Relaxed structures: I4/mmm Cs2HgO2(001) on P4/nmm BaHCl(001)

1 cell of Cs2HgO2(001) on 1 of BaHCl(001), with [100] along [100]; the film is strained by +0.3% and +0.3% in the plane and −0.1% along its normal. The learned potential PET-MAD placed the film on the substrate, for up to three pairs of terminations. DFT then relaxed up to 6 Å on each side of the interface, with the rest of the substrate held and the rest of the film rigid, and the same atoms of each slab alone.

The interface (6 Ba, 6 Cl, 6 Cs, 6 H, 3 Hg and 6 O atoms), relaxed in r2SCAN+rVV10:
33
Lattice="4.369 0 0 0 4.369 0 0 0 56" pbc="T T F"
Cl 2.185 0.002 6.995
Ba 0.003 2.184 8.033
H 2.18 2.182 9.527
H 4.368 4.366 9.527
Ba 2.181 0.002 11.015
Cl 0 2.185 12.007
Cl 2.185 0 14.21
Ba 0 2.185 15.205
H 0 0 16.702
H 2.185 2.185 16.702
Ba 2.185 0 18.199
Cl 0 2.185 19.195
Cl 2.185 0 21.397
Ba 0 2.184 22.396
H 2.185 2.183 23.871
H 0 4.367 23.871
Ba 2.185 4.368 25.368
Cl 0.001 2.183 26.262
Cs 4.366 2.19 29.673
O 2.187 0.01 29.977
Hg 2.178 0 31.944
O 2.17 4.36 33.911
Cs 4.358 2.177 34.322
Cs 2.174 4.361 36.817
O 4.358 2.177 37.228
Hg 4.358 2.177 39.212
O 4.358 2.177 41.195
Cs 2.174 4.361 41.606
Cs 4.358 2.177 44.101
O 2.174 4.361 44.512
Hg 2.178 4.366 46.48
O 2.183 0.002 48.444
Cs 4.364 2.183 48.995

The strained slab of I4/mmm Cs2HgO2(001) alone (6 Cs, 3 Hg and 6 O atoms), relaxed in r2SCAN+rVV10:
15
Lattice="4.369 0 0 0 4.369 0 0 0 33.6" pbc="T T F"
Cs 4.366 2.185 7.092
O 2.191 0.008 7.565
Hg 2.179 4.367 9.531
O 2.169 4.357 11.498
Cs 4.359 2.174 11.916
Cs 2.174 4.358 14.411
O 4.359 2.174 14.822
Hg 4.359 2.174 16.806
O 4.359 2.174 18.789
Cs 2.174 4.358 19.2
Cs 4.359 2.174 21.695
O 2.174 4.358 22.106
Hg 2.178 4.363 24.074
O 2.183 4.367 26.039
Cs 4.364 2.18 26.589
